Relaxed surfaces of SrAs (P-62m)

Miller indices refer to the conventional cell with roughly a = 8.3 Å, c = 6.1 Å. A slab's termination, or an adsorbate's site, needn't be the most stable one. Unless it was free, the lattice is the bulk crystal's, which may come from another functional.

A (11-20) slab (18 As and 18 Sr atoms), relaxed in r2SCAN+rVV10 with the first 12 atoms held:
36
Lattice="6.1854 0 0 0 14.3237 0 0 0 26.691" pbc="T T F"
Sr 0 7.162 11.835
Sr 0 2.232 12.104
Sr 0 12.092 12.104
As 1.843 0 13.393
As 4.342 0 13.393
As 1.284 4.775 13.393
As 4.901 4.775 13.393
As 1.284 9.549 13.393
As 4.901 9.549 13.393
Sr 3.093 7.162 14.601
Sr 3.093 2.535 14.856
Sr 3.093 11.789 14.856
Sr 0 0 7.933
Sr 0 4.919 8.155
Sr 0 9.404 8.155
As 1.291 2.389 9.243
As 4.894 2.389 9.243
As 1.85 7.162 9.201
As 4.335 7.162 9.201
As 1.291 11.935 9.243
As 4.894 11.935 9.243
Sr 3.093 0 10.475
Sr 3.093 4.619 10.722
Sr 3.093 9.705 10.722
Sr 0 0 15.964
Sr 0 4.943 16.233
Sr 0 9.381 16.233
As 1.829 7.162 17.535
As 4.356 7.162 17.535
As 1.262 2.382 17.593
As 4.923 2.382 17.593
As 1.262 11.942 17.593
As 4.923 11.942 17.593
Sr 3.093 0 18.496
Sr 3.093 4.621 18.687
Sr 3.093 9.703 18.687

A (10-10) slab (12 As and 12 Sr atoms), relaxed in r2SCAN+rVV10:
24
Lattice="6.1854 0 0 0 8.2698 0 0 0 27.6311" pbc="T T F"
Sr 3.093 2.342 7.848
As 1.254 0.024 7.932
As 4.932 0.024 7.932
Sr 0 5.628 8.087
As 1.843 4.141 10.125
As 4.342 4.141 10.125
Sr 3.093 7.105 10.248
Sr 0 1.541 10.318
Sr 0 5.449 12.424
As 1.295 0.002 12.7
As 4.89 0.002 12.7
Sr 3.093 2.677 12.729
As 1.295 4.137 14.931
As 4.89 4.137 14.931
Sr 3.093 6.812 14.903
Sr 0 1.314 15.207
Sr 0 5.676 17.313
Sr 3.093 2.97 17.383
As 1.843 0.006 17.506
As 4.342 0.006 17.506
Sr 0 1.493 19.544
As 1.254 4.159 19.699
As 4.932 4.159 19.699
Sr 3.093 6.477 19.783

A (10-11) slab (36 As and 36 Sr atoms), relaxed in r2SCAN+rVV10 with the first 26 atoms held:
72
Lattice="10.327 0 0 3.7047 15.1559 0 0 0 29.4435" pbc="T T F"
Sr 11.752 6.835 12.381
Sr 8.441 14.413 12.381
As 9.951 4.348 12.97
As 6.64 11.926 12.97
Sr 7.901 1.855 13.065
Sr 4.59 9.433 13.065
Sr 1.641 2.123 13.84
As 4.809 2.101 13.776
Sr 8.657 9.701 13.84
As 11.824 9.679 13.776
As 6.64 7.414 14.53
As 13.656 14.992 14.53
Sr 4.385 5.11 14.722
Sr 11.401 12.688 14.722
As 11.49 5.02 14.913
As 8.179 12.598 14.913
Sr 8.441 5.095 15.604
Sr 5.13 12.673 15.604
As 6.306 2.755 15.668
As 2.994 10.333 15.668
Sr 4.385 0.319 16.378
Sr 11.401 7.897 16.378
As 1.163 0.508 16.474
As 8.179 8.086 16.474
Sr 8.441 0.876 17.062
Sr 5.13 8.454 17.062
Sr 4.273 12.741 7.86
As 3.037 10.123 8.276
As 6.328 2.729 8.374
Sr 4.35 0.445 8.541
Sr 11.212 7.895 8.573
As 1.167 0.375 8.944
As 8.209 8.15 9.045
Sr 5.059 7.919 9.069
Sr 8.24 0.574 9.233
As 2.856 5.8 9.819
As 9.949 13.376 9.768
Sr 10.979 3.442 10.091
Sr 7.755 11.017 10.137
As 4.554 10.918 10.182
As 7.856 3.38 10.282
Sr 11.771 11.068 10.834
Sr 4.748 3.531 10.854
As 2.526 1.087 10.953
As 9.631 8.749 11.04
Sr 7.737 6.245 11.558
As 4.447 6.499 11.736
Sr 4.375 13.833 11.732
As 11.461 14.017 11.763
As 3.327 6.045 17.703
Sr 8.338 11.02 17.703
As 10.396 13.509 17.752
Sr 1.246 3.477 17.856
As 8.473 3.722 18.4
Sr 12.481 11.296 18.526
As 5.344 11.379 18.485
Sr 5.283 3.801 18.554
As 3.243 1.478 19.1
Sr 8.143 6.681 19.332
As 10.403 9.014 19.276
Sr 4.829 14.35 19.407
As 4.934 6.722 19.615
As 11.799 14.085 19.84
Sr 8.722 14.548 20.168
As 9.879 4.349 20.398
Sr 1.895 6.495 20.394
As 6.811 11.957 20.471
Sr 7.822 2.114 20.925
Sr 4.804 9.551 20.877
As 4.721 2.199 21.062
As 12.102 9.48 21.112
Sr 9.809 11.253 21.231

A (10-12) slab (24 As and 24 Sr atoms), relaxed in r2SCAN+rVV10 with the first 20 atoms held:
48
Lattice="8.2698 0 0 0 15.6021 0 0 0 27.1905" pbc="T T F"
As 4.135 12.21 11.517
Sr 5.598 15.032 11.66
Sr 6.981 6.953 11.78
As 0 9.797 11.951
As 4.135 2.204 12.432
Sr 2.577 4.904 12.665
Sr 1.208 12.705 12.665
As 4.135 7.605 12.897
As 0 0.012 13.379
Sr 6.981 2.855 13.549
Sr 5.598 10.378 13.669
As 4.135 13.201 13.812
As 0 5.635 14.357
Sr 1.463 8.457 14.499
Sr 2.846 0.378 14.619
As 4.135 3.222 14.79
As 0 11.231 15.271
Sr 5.343 6.13 15.504
Sr 6.712 13.931 15.504
As 0 1.03 15.736
As 0.006 13.504 7.841
Sr 6.971 0.595 8.101
As 8.237 3.365 8.684
Sr 1.339 6.064 9.019
Sr 2.772 13.876 9.04
As 4.193 1.033 9.53
As 0.042 8.789 9.624
Sr 6.976 11.519 9.729
Sr 5.38 3.808 9.911
As 0.028 14.348 10.245
As 4.086 6.602 10.526
Sr 1.455 1.522 10.825
Sr 2.834 9.411 10.751
As 8.232 4.219 11.05
As 4.182 8.969 16.153
Sr 1.275 3.782 16.38
Sr 2.785 11.714 16.442
As 0.018 6.625 16.698
As 4.087 14.474 17.046
Sr 5.402 1.686 17.354
As 3.986 4.301 17.424
Sr 6.991 9.366 17.421
As 8.206 12.224 17.661
Sr 2.77 7.121 18.141
Sr 1.362 14.98 18.231
As 4.144 9.818 18.557
Sr 5.429 12.629 19.128
As 4.175 15.363 19.412
